Relaxed surfaces of Se3GaAs (P3m1)

Miller indices refer to the conventional cell with roughly a = 3.8 Å, c = 19.5 Å. A slab's termination, or an adsorbate's site, needn't be the most stable one. Unless it was free, the lattice is the bulk crystal's, which may come from another functional.

A (0001) slab (2 As, 2 Ga and 6 Se atoms), relaxed in r2SCAN+rVV10 with the first 4 atoms held:
10
Lattice="3.8208 0 0 -1.9104 3.3089 0 0 0 30.2215" pbc="T T F"
Ga 1.91 1.103 12.38
Se 0 2.206 13.485
Se 0 0 16.736
Ga 0 2.206 17.842
Se 0 2.206 6.974
As 0 0 8.402
Se 1.91 1.103 10.065
Se 0 2.206 20.156
As 1.91 1.103 21.82
Se 0 0 23.248

A (11-20) slab (12 As, 12 Ga and 36 Se atoms), relaxed in r2SCAN+rVV10 with the first 20 atoms held:
60
Lattice="6.6179 0 0 0 19.2796 0 0 0 23.4921" pbc="T T F"
Se 0 1.625 10.791
Ga 2.206 2.731 10.791
Se 2.206 5.047 10.791
As 4.412 6.71 10.791
Se 0 8.141 10.791
Se 2.206 11.139 10.791
As 0 12.57 10.791
Se 4.412 14.232 10.791
Ga 4.412 16.549 10.791
Se 2.206 17.654 10.791
Se 3.309 1.625 12.701
Ga 5.515 2.731 12.701
Se 5.515 5.047 12.701
As 1.103 6.71 12.701
Se 3.309 8.141 12.701
Se 5.515 11.139 12.701
As 3.309 12.57 12.701
Se 1.103 14.232 12.701
Ga 1.103 16.549 12.701
Se 5.515 17.654 12.701
Se 2.117 5.08 6.631
Se 4.31 14.165 6.624
Se 6.553 1.628 6.912
Se 2.145 17.632 6.891
Se 0.069 8.045 7.033
As 4.81 6.524 7.143
Se 2.242 11.194 7.089
As 0.377 12.736 7.159
Ga 1.76 2.992 7.41
Ga 3.951 16.25 7.401
As 1.298 6.663 8.627
Se 3.492 8.009 8.619
Se 5.67 11.273 8.648
As 3.485 12.619 8.647
Se 3.223 1.648 8.846
Ga 5.465 2.599 8.758
Ga 1.052 16.698 8.75
Se 5.414 17.621 8.83
Se 1.223 14.283 8.949
Se 5.654 5.005 8.951
Se 2.345 5.005 14.541
Se 4.532 14.283 14.543
Se 6.532 1.648 14.646
Ga 2.156 2.599 14.734
Ga 4.361 16.698 14.742
Se 2.105 17.621 14.662
Se 2.361 11.273 14.844
As 0.176 12.619 14.845
As 4.607 6.663 14.865
Se 0.183 8.009 14.873
Ga 5.069 2.992 16.082
Ga 0.642 16.25 16.091
As 1.501 6.524 16.349
As 3.685 12.736 16.333
Se 5.551 11.194 16.403
Se 3.378 8.045 16.459
Se 3.244 1.628 16.58
Se 5.454 17.632 16.601
Se 5.426 5.08 16.861
Se 1.001 14.165 16.868

A (0001) slab (2 As, 2 Ga and 6 Se atoms), relaxed in r2SCAN+rVV10 with the first 4 atoms held:
10
Lattice="3.8208 0 0 -1.9104 3.3089 0 0 0 29.9687" pbc="T T F"
As 1.91 1.103 12.055
Se 0 0 13.486
Se 0 2.206 16.484
As 0 0 17.915
Se 0 0 6.97
Ga 0 2.206 8.076
Se 0 2.206 10.392
Se 1.91 1.103 19.578
Ga 1.91 1.103 21.894
Se 0 2.206 23
